Relaxed surfaces of MnSe (P63mc)

Miller indices refer to the conventional cell with roughly a = 4.1 Å, c = 6.8 Å. A slab's termination, or an adsorbate's site, needn't be the most stable one. Unless it was free, the lattice is the bulk crystal's, which may come from another functional.

A (10-10) slab (8 Mn and 8 Se atoms), relaxed in r2SCAN+rVV10:
16
Lattice="4.1339 0 0 0 6.7428 0 0 0 26.0637" pbc="T T F"
Se 2.067 2.657 6.97
Mn 2.067 0.519 8.055
Mn 0 3.28 8.217
Se 0 5.866 8.318
Se 0 2.397 10.632
Mn 0 6.61 10.714
Mn 2.067 3.233 11.815
Se 2.067 5.759 11.879
Se 2.067 2.388 14.185
Mn 2.067 6.605 14.248
Mn 0 3.239 15.35
Se 0 5.768 15.432
Se 0 2.495 17.746
Mn 0 6.651 17.846
Mn 2.067 3.89 18.009
Se 2.067 6.028 19.094

A (11-20) slab (12 Mn and 12 Se atoms), relaxed in r2SCAN+rVV10:
24
Lattice="6.7428 0 0 0 7.0697 0 0 0 24.6148" pbc="T T F"
Se 5.965 2.241 6.979
Se 2.593 4.829 6.979
Mn 3.713 2.792 7.776
Mn 0.341 4.278 7.776
Mn 6.642 1.196 9.11
Mn 3.27 5.874 9.11
Se 2.441 1.189 9.239
Se 5.813 5.88 9.239
Se 5.789 2.362 11.215
Se 2.417 4.707 11.215
Mn 3.261 2.33 11.341
Mn 6.632 4.739 11.341
Mn 6.632 1.204 13.275
Mn 3.261 5.865 13.275
Se 2.417 1.172 13.401
Se 5.789 5.897 13.401
Se 5.814 2.346 15.377
Se 2.442 4.724 15.377
Mn 3.271 2.339 15.506
Mn 6.643 4.731 15.506
Mn 0.343 0.743 16.84
Mn 3.714 6.327 16.84
Se 2.595 1.294 17.637
Se 5.966 5.776 17.637

A (0001) slab (8 Mn and 8 Se atoms), relaxed in r2SCAN+rVV10 with the first 8 atoms held:
16
Lattice="4.1339 0 0 0 7.0697 0 0 0 25.2444" pbc="T T F"
Se 0 2.357 10.511
Se 2.067 5.892 10.511
Mn 2.067 1.189 11.362
Mn 0 4.723 11.362
Se 2.067 1.178 13.883
Se 0 4.713 13.883
Mn 0 2.346 14.733
Mn 2.067 5.881 14.733
Se 2.067 1.199 7.186
Se 0 4.734 7.186
Mn 0 2.368 7.878
Mn 2.067 5.903 7.878
Mn 2.067 1.22 16.532
Mn 0 4.755 16.532
Se 0 2.376 17.282
Se 2.067 5.911 17.282

A (10-11) slab (16 Mn and 16 Se atoms), relaxed in r2SCAN+rVV10 with the first 12 atoms held:
32
Lattice="7.9092 0 0 2.1607 7.8994 0 0 0 26.3799" pbc="T T F"
Se 7.901 2.056 10.952
Se 8.981 6.006 10.952
Se 3.946 3.112 11.478
Se 5.027 7.062 11.478
Mn 3.591 1.082 12.932
Mn 4.671 5.031 12.932
Mn 7.545 2.118 13.448
Mn 8.626 6.068 13.448
Se 5.74 0.484 14.106
Se 6.821 4.434 14.106
Se 1.786 1.539 14.632
Se 2.866 5.489 14.632
Se 2.15 3.598 7.767
Se 3.23 7.548 7.767
Mn 2.925 1.276 7.954
Mn 4.006 5.226 7.954
Se 5.275 0.709 8.276
Se 6.356 4.659 8.276
Mn 5.767 2.71 9.64
Mn 6.847 6.66 9.64
Mn 1.763 3.699 10.185
Mn 2.843 7.648 10.185
Mn 4.005 0.725 15.918
Mn 5.085 4.675 15.918
Mn 2.221 3.57 16.169
Mn 3.301 7.52 16.169
Mn 6.788 2.147 16.856
Mn 7.868 6.097 16.856
Se 4.367 2.797 17.347
Se 5.447 6.747 17.347
Se 8.315 3.871 17.78
Se 9.395 7.821 17.78

A (21-30) slab (16 Mn and 16 Se atoms), relaxed in r2SCAN+rVV10:
32
Lattice="6.7428 0 0 0 10.8783 0 0 0 24.1464" pbc="T T F"
Se 5.933 8.643 6.992
Se 2.516 6.038 7.511
Mn 3.682 8.172 7.832
Mn 0.325 6.857 8.207
Se 5.943 1.639 8.251
Mn 6.589 10.201 8.834
Se 2.414 10.016 8.984
Mn 3.709 1.259 9.101
Mn 3.264 5.398 9.797
Se 5.812 5.395 9.824
Mn 6.669 3.019 10.184
Se 2.459 3.045 10.286
Se 5.788 9.28 11.102
Mn 3.253 9.235 11.251
Mn 6.634 6.938 11.616
Se 2.424 6.898 11.676
Mn 3.263 2.251 12.53
Se 5.795 2.291 12.47
Mn 6.624 10.833 12.896
Se 2.416 10.788 13.044
Se 5.83 6.144 13.86
Mn 3.297 6.17 13.962
Se 2.441 3.794 14.323
Mn 6.636 3.791 14.349
Mn 0.338 7.93 15.046
Se 5.785 10.052 15.162
Mn 3.218 9.866 15.313
Mn 3.696 2.332 15.94
Se 2.571 7.55 15.895
Mn 0.31 1.017 16.315
Se 5.888 3.151 16.635
Se 2.562 0.546 17.155

A (10-14) slab (32 Mn and 32 Se atoms), relaxed in r2SCAN+rVV10 with the first 22 atoms held:
64
Lattice="8.2679 0 0 0 15.6648 0 0 0 26.4524" pbc="T T F"
Mn 0 8.619 11.453
Mn 4.134 8.619 11.453
Se 0 6.117 11.705
Se 4.134 6.117 11.705
Se 2.067 12.885 12.212
Se 6.201 12.885 12.212
Mn 0 14.305 12.477
Mn 4.134 14.305 12.477
Mn 2.067 5.428 12.975
Mn 6.201 5.428 12.975
Se 2.067 2.926 13.226
Se 6.201 2.926 13.226
Se 0 9.694 13.734
Se 4.134 9.694 13.734
Mn 2.067 11.115 13.998
Mn 6.201 11.115 13.998
Mn 0 2.237 14.496
Mn 4.134 2.237 14.496
Se 0 15.4 14.748
Se 4.134 15.4 14.748
Se 2.067 6.504 15.255
Se 6.201 6.504 15.255
Se 2.067 0.218 7.446
Se 4.143 6.838 7.656
Se 8.259 6.838 7.656
Se 4.151 12.348 8.485
Se 8.251 12.348 8.485
Mn 6.201 7.592 8.712
Mn 2.067 7.357 8.835
Mn 0.395 14.703 8.784
Mn 3.739 14.703 8.784
Se 6.201 3.505 8.977
Mn 4.232 4.971 9.275
Mn 8.17 4.971 9.275
Se 2.067 3.834 9.544
Mn 2.067 1.415 9.605
Mn 2.067 11.902 9.774
Mn 6.201 11.97 9.813
Se 2.067 9.407 10.334
Se 6.201 9.466 10.378
Se 4.145 0.469 10.813
Se 8.257 0.469 10.813
Mn 6.201 1.956 10.838
Mn 4.172 7.854 15.457
Mn 8.23 7.854 15.457
Mn 2.067 3.89 15.632
Mn 2.067 14.67 16.003
Mn 6.201 14.669 16.016
Mn 0.008 10.833 16.16
Mn 4.126 10.833 16.16
Se 6.201 12.143 16.288
Se 2.067 12.157 16.275
Se 0.046 3.199 16.826
Se 4.088 3.199 16.826
Mn 6.201 4.522 17.147
Mn 0.014 0.743 17.386
Mn 4.12 0.743 17.386
Mn 2.067 7.627 17.522
Mn 6.201 7.501 17.776
Se 0.023 8.926 17.783
Se 4.111 8.926 17.783
Se 2.067 15.428 18.313
Se 6.201 15.486 18.31
Se 6.201 5.683 19.267

A (10-16) slab (20 Mn and 20 Se atoms), relaxed in r2SCAN+rVV10 with the first 16 atoms held:
40
Lattice="4.1339 0 0 0 22.2551 0 0 0 24.7322" pbc="T T F"
Se 2.067 15.16 10.353
Mn 2.067 17.673 10.446
Se 2.067 2.909 10.71
Mn 0 4.28 11.166
Se 0 11.792 11.424
Mn 0 14.304 11.517
Se 0 21.795 11.781
Mn 2.067 0.911 12.237
Se 2.067 8.423 12.495
Mn 2.067 10.936 12.588
Se 2.067 18.427 12.852
Mn 0 19.798 13.308
Se 0 5.054 13.566
Mn 0 7.567 13.659
Se 0 15.058 13.923
Mn 2.067 16.429 14.379
Se 0 2.424 6.922
Se 0 12.937 7.298
Mn 2.067 1.785 8.262
Mn 2.067 13.74 8.337
Se 2.067 21.645 8.313
Mn 0 4.223 8.364
Se 2.067 9.655 8.526
Mn 0 10.995 8.796
Se 0 18.265 9.249
Mn 0 20.693 9.235
Se 0 6.3 9.671
Mn 2.067 7.722 9.927
Mn 0 12.621 14.022
Mn 0 0.38 14.286
Se 2.067 1.683 14.62
Mn 2.067 4.153 14.738
Se 2.067 11.646 15.03
Mn 2.067 9.168 15.097
Mn 2.067 19.213 15.603
Se 0 20.627 15.711
Se 0 8.244 16.088
Mn 0 5.708 16.295
Se 2.067 17.11 16.683
Se 2.067 4.692 17.117

A (10-16) slab (20 Mn and 20 Se atoms, net moment 0.2 μB), relaxed in r2SCAN+rVV10 with the first 16 atoms held:
40
Lattice="4.1339 0 0 0 22.2551 0 0 0 24.7322" pbc="T T F"
Se 2.067 15.16 10.353
Mn 2.067 17.673 10.446
Se 2.067 2.909 10.71
Mn 0 4.28 11.166
Se 0 11.792 11.424
Mn 0 14.304 11.517
Se 0 21.795 11.781
Mn 2.067 0.911 12.237
Se 2.067 8.423 12.495
Mn 2.067 10.936 12.588
Se 2.067 18.427 12.852
Mn 0 19.798 13.308
Se 0 5.054 13.566
Mn 0 7.567 13.659
Se 0 15.058 13.923
Mn 2.067 16.429 14.379
Se 0 2.519 6.852
Se 0 12.942 7.295
Mn 0 4.468 8.069
Mn 2.067 1.941 8.227
Mn 2.067 13.733 8.339
Se 2.067 21.786 8.331
Se 2.067 9.665 8.504
Mn 0 11.001 8.799
Mn 0 20.777 9.199
Se 0 18.341 9.281
Se 0 6.31 9.677
Mn 2.067 7.747 9.926
Mn 0 12.614 14.025
Mn 0 0.383 14.283
Se 2.067 1.68 14.63
Mn 2.067 4.153 14.742
Se 2.067 11.652 15.031
Mn 2.067 9.175 15.082
Mn 2.067 19.22 15.593
Se 0 20.625 15.713
Se 0 8.257 16.082
Mn 0 5.723 16.302
Se 2.067 17.122 16.685
Se 2.067 4.702 17.119

A (11-23) slab (28 Mn and 28 Se atoms), relaxed in r2SCAN+rVV10 with the first 24 atoms held:
56
Lattice="7.0697 0 0 0 18.3213 0 0 0 24.3546" pbc="T T F"
Mn 5.881 1.713 10.183
Mn 2.346 10.874 10.183
Se 5.892 7.619 10.368
Se 2.357 16.779 10.368
Mn 1.189 6.993 10.944
Mn 4.723 16.154 10.944
Se 4.713 3.738 11.129
Se 1.178 12.899 11.129
Mn 2.346 3.112 11.704
Mn 5.881 12.273 11.704
Se 2.357 9.018 11.89
Se 5.892 18.179 11.89
Mn 4.723 8.392 12.465
Mn 1.189 17.553 12.465
Se 1.178 5.137 12.65
Se 4.713 14.298 12.65
Mn 5.881 4.511 13.226
Mn 2.346 13.672 13.226
Se 2.357 1.256 13.411
Se 5.892 10.417 13.411
Mn 4.723 0.631 13.986
Mn 1.189 9.791 13.986
Se 4.713 6.536 14.172
Se 1.178 15.697 14.172
Se 6.193 5.677 7.184
Se 2.657 14.838 7.184
Se 4.7 0.861 8.042
Se 1.165 10.021 8.042
Mn 0.496 7.605 8.12
Mn 4.029 16.766 8.12
Mn 0.909 4.611 8.408
Mn 4.443 13.772 8.407
Se 2.552 6.368 8.898
Se 6.086 15.529 8.898
Mn 4.879 5.495 9.297
Mn 1.344 14.656 9.298
Se 1.109 2.442 9.549
Se 4.644 11.604 9.549
Mn 2.904 0.766 9.606
Mn 6.436 9.926 9.602
Mn 2.294 5.997 14.8
Mn 5.829 15.158 14.8
Se 5.648 2.731 15.016
Se 2.114 11.892 15.016
Mn 0.954 2.196 15.605
Mn 6.026 8.112 15.643
Mn 4.489 11.358 15.605
Mn 2.492 17.27 15.645
Se 1.413 8.086 15.742
Se 4.949 17.247 15.742
Mn 3.608 2.333 16.515
Se 2.057 4.234 16.486
Mn 0.073 11.494 16.515
Se 5.591 13.396 16.487
Se 1.899 0.651 17.285
Se 5.434 9.812 17.285

A (10-13) slab (24 Mn and 24 Se atoms), relaxed in r2SCAN+rVV10 with the first 18 atoms held:
48
Lattice="8.1896 0 0 1.9295 12.6523 0 0 0 25.691" pbc="T T F"
Se 3.964 6.923 10.944
Se 8.059 6.923 10.944
Mn 1.912 7.481 12.3
Mn 6.007 7.481 12.3
Se 3.99 3.113 12.528
Se 8.084 3.113 12.528
Mn 1.947 1.649 12.611
Mn 6.042 1.649 12.611
Se 1.877 9.943 12.846
Se 5.972 9.943 12.846
Mn 3.92 10.5 14.201
Mn 8.015 10.5 14.201
Se 1.903 6.133 14.43
Se 5.998 6.133 14.43
Mn 3.955 4.669 14.513
Mn 8.05 4.669 14.513
Se 1.956 0.31 14.747
Se 6.051 0.31 14.747
Se 8.193 0.808 7.428
Se 1.882 9.567 8.308
Se 5.973 9.933 8.543
Mn 1.694 1.782 8.924
Se 6.014 4.128 8.939
Se 1.956 4.184 8.944
Mn 6.621 1.789 8.984
Mn 3.965 8.812 9.334
Mn 8.012 8.796 9.313
Mn 9.959 11.825 9.32
Mn 3.972 4.415 10.329
Mn 8.056 4.453 10.282
Mn 5.918 11.274 10.635
Se 1.901 0.016 10.705
Se 6.06 0.034 10.702
Mn 1.672 8.543 15.067
Mn 4.018 0.826 16.106
Mn 8.141 1.328 16.1
Se 7.8 9.13 16.328
Mn 5.594 7.788 16.396
Se 3.624 9.315 16.371
Se 4.12 3.249 16.53
Se 8.368 3.849 16.867
Mn 6.025 4.838 16.99
Mn 2.57 5.16 17.011
Mn 7.929 11.524 17.164
Mn 3.667 11.667 17.197
Se 7.947 0.018 18.192
Se 4.53 6.387 18.176
Se 5.847 12.255 18.224

A (10-13) slab (36 Mn and 36 Se atoms), relaxed in r2SCAN+rVV10 with the first 16 atoms held:
72
Lattice="8.1896 0 0 1.9295 12.6523 0 0 0 31.3965" pbc="T T F"
Mn 3.92 10.5 14.201
Mn 8.015 10.5 14.201
Se 1.903 6.133 14.43
Se 5.998 6.133 14.43
Mn 3.955 4.669 14.513
Mn 8.05 4.669 14.513
Se 1.956 0.31 14.747
Se 6.051 0.31 14.747
Mn 3.999 0.868 16.103
Mn 8.094 0.868 16.103
Se 3.911 9.152 16.332
Se 8.006 9.152 16.332
Mn 1.868 7.688 16.415
Mn 5.963 7.688 16.415
Se 3.964 3.33 16.649
Se 8.059 3.33 16.649
Se 8.197 0.795 7.418
Se 1.884 9.533 8.378
Se 5.966 9.818 8.628
Mn 1.693 1.816 8.881
Mn 6.639 1.821 8.958
Se 1.989 4.215 8.972
Se 6.027 4.163 8.981
Mn 9.971 11.819 9.336
Mn 8.037 8.753 9.432
Mn 3.933 8.753 9.457
Mn 8.084 4.494 10.298
Mn 3.989 4.417 10.387
Mn 5.928 11.29 10.619
Se 1.932 0.051 10.655
Se 6.054 0.065 10.664
Se 3.981 6.888 11.101
Se 8.115 6.915 11.101
Mn 6.04 7.555 12.312
Mn 1.959 7.651 12.363
Se 8.086 3.154 12.529
Mn 1.923 1.655 12.561
Mn 6.071 1.667 12.568
Se 3.985 3.089 12.587
Se 5.973 10.01 12.863
Se 1.889 10.068 12.881
Mn 1.919 3.895 17.923
Mn 6.011 3.97 17.933
Se 5.921 12.043 18.133
Mn 3.787 10.735 18.242
Mn 8.013 10.655 18.305
Se 9.966 12.244 18.333
Se 5.898 6.409 18.594
Se 1.771 6.328 18.692
Mn 4.108 1.105 19.878
Mn 3.897 7.175 19.872
Mn 7.864 6.961 20.002
Se 2.025 2.568 20.182
Se 6.077 2.685 20.189
Mn 8.092 1.144 20.29
Se 8.168 9.411 20.565
Se 3.798 9.599 20.56
Mn 1.672 4.934 20.931
Mn 6.012 9.938 21.756
Se 3.675 5.884 22.019
Mn 1.885 10.549 22.031
Se 6.172 12.394 21.982
Se 7.8 5.612 22.144
Mn 5.581 4.287 22.173
Mn 2.678 1.571 22.634
Se 0.215 0.394 22.667
Mn 6.03 1.358 22.658
Mn 7.985 8.026 22.959
Mn 3.678 8.195 22.961
Se 4.516 2.84 23.9
Se 5.878 8.81 23.929
Se 1.723 9.143 24.058

A (10-15) slab (36 Mn and 36 Se atoms), relaxed in r2SCAN+rVV10 with the first 24 atoms held:
72
Lattice="8.1896 0 0 -2.244 19.0746 0 0 0 24.7449" pbc="T T F"
Se 1.903 11.347 10.924
Se 5.998 11.347 10.924
Se -0.052 2.367 11.135
Se 4.043 2.367 11.135
Mn 1.833 18.92 11.091
Mn 5.928 18.92 11.091
Mn -0.14 9.929 11.297
Mn 3.955 9.929 11.297
Se -0.184 14.686 12.186
Se 3.911 14.686 12.186
Mn 1.991 3.184 12.352
Mn 6.086 3.184 12.352
Se 1.956 5.705 12.396
Se 6.051 5.705 12.396
Mn 1.868 13.268 12.559
Mn 5.963 13.268 12.559
Se 1.824 18.024 13.447
Se 5.919 18.024 13.447
Mn -0.096 6.522 13.614
Mn 3.999 6.522 13.614
Se -0.131 9.043 13.658
Se 3.964 9.043 13.658
Mn -0.219 16.606 13.82
Mn 3.876 16.606 13.82
Se -0.035 1.45 7.032
Se 4.06 1.45 7.032
Se -0.286 11.106 7.627
Se 3.809 11.106 7.627
Mn 2.025 0.583 8.016
Mn 6.12 0.583 8.016
Se 1.977 4.703 8.275
Se 6.071 4.703 8.275
Se 1.811 14.882 8.447
Se 5.906 14.882 8.447
Mn 1.765 12.468 8.494
Mn 5.86 12.468 8.494
Mn -0.053 3.332 8.701
Mn 4.042 3.332 8.701
Mn 1.732 9.732 8.66
Mn 5.827 9.732 8.66
Se -0.074 8.032 9.643
Se 4.021 8.032 9.643
Mn -0.251 15.54 9.661
Mn 3.844 15.54 9.661
Mn 1.972 6.464 9.886
Mn 6.067 6.464 9.886
Se -0.209 18.051 9.935
Se 3.885 18.051 9.935
Se 1.841 2.244 14.651
Se 5.936 2.244 14.651
Mn -0.177 13.848 14.843
Mn 3.918 13.848 14.843
Mn 1.938 9.964 14.882
Mn 6.032 9.964 14.882
Se 1.871 12.437 14.918
Se 5.966 12.437 14.918
Mn 1.841 4.651 14.96
Mn 5.936 4.651 14.96
Mn 3.879 0.833 15.13
Mn 7.974 0.833 15.13
Se -0.193 5.625 15.976
Se 3.902 5.625 15.976
Se 0.261 15.814 16.115
Se 4.356 15.814 16.115
Mn -0.233 8.111 16.336
Mn 3.862 8.111 16.336
Mn -0.749 17.931 16.881
Mn 3.345 17.931 16.881
Se 1.838 9.14 17.198
Se 5.933 9.14 17.198
Se 3.599 0.14 17.471
Se 7.694 0.14 17.471

A (11-24) slab (16 Mn and 16 Se atoms), relaxed in r2SCAN+rVV10 with the first 14 atoms held:
32
Lattice="7.0697 0 0 0 10.6688 0 0 0 24.7308" pbc="T T F"
Se 1.178 0.006 10.4
Se 5.892 5.34 10.4
Mn 1.189 4.803 11.059
Mn 5.881 10.138 11.059
Se 4.713 1.608 11.707
Se 2.357 6.942 11.707
Mn 2.346 1.071 12.365
Mn 4.723 6.405 12.365
Se 1.178 3.21 13.013
Se 5.892 8.544 13.013
Mn 5.881 2.672 13.672
Mn 1.189 8.007 13.672
Se 4.713 4.811 14.319
Se 2.357 10.146 14.319
Se 0.905 8.231 7.534
Se 6.013 1.951 7.705
Mn 6.582 10.248 8.164
Mn 6.225 7.275 8.908
Mn 1.003 2.101 8.959
Se 2.493 3.998 9.055
Se 4.571 9.113 9.173
Mn 4.743 3.096 9.616
Mn 2.197 8.411 9.655
Mn 4.978 9.956 14.969
Mn 2.347 4.277 15.088
Mn 5.667 6.866 15.318
Mn 1.202 1.519 15.462
Se 1.091 6.476 15.654
Se 5.832 1.382 15.755
Mn 2.603 8.313 16.174
Se 2.462 2.827 16.944
Se 4.852 8.431 16.998

A (10-13) slab (24 Mn and 24 Se atoms), relaxed in r2SCAN+rVV10 with the first 24 atoms held:
48
Lattice="8.1896 0 0 1.9295 12.6523 0 0 0 26.237" pbc="T T F"
Mn 1.991 5.035 10.944
Mn 6.086 5.035 10.944
Se 4.068 0.667 11.172
Se 8.163 0.667 11.172
Mn 3.955 11.856 11.255
Mn 8.05 11.856 11.255
Se 1.956 7.497 11.49
Se 6.051 7.497 11.49
Mn 3.999 8.055 12.846
Mn 8.094 8.055 12.846
Se 1.981 3.687 13.074
Se 6.076 3.687 13.074
Mn 4.034 2.223 13.157
Mn 8.128 2.223 13.157
Se 3.964 10.517 13.391
Se 8.059 10.517 13.391
Mn 1.912 11.074 14.747
Mn 6.007 11.074 14.747
Se 3.99 6.706 14.976
Se 8.084 6.706 14.976
Mn 1.947 5.243 15.059
Mn 6.042 5.243 15.059
Se 4.043 0.884 15.293
Se 8.138 0.884 15.293
Se 6.623 1.4 7.712
Mn 9.602 12.121 8.833
Se 3.636 10.704 8.947
Se 7.868 10.325 9.251
Mn 4.956 2.256 9.421
Mn 8.016 2.479 9.391
Se 8.164 4.855 9.516
Se 4.068 4.512 9.56
Mn 1.852 9.323 9.904
Mn 5.564 9.633 10.247
Mn 7.984 8.875 16.113
Mn 2.044 1.731 16.691
Mn 6.102 1.733 16.685
Se 1.921 9.801 16.889
Se 5.875 9.817 16.884
Mn 3.902 8.21 17.032
Se 1.886 4.116 17.228
Se 6.172 4.125 17.228
Mn 4.032 5.207 17.724
Mn 9.977 12.173 17.738
Mn 5.878 12.184 17.757
Se 1.92 0.39 18.768
Se 6.027 0.388 18.76
Se 4.003 7.058 19.136
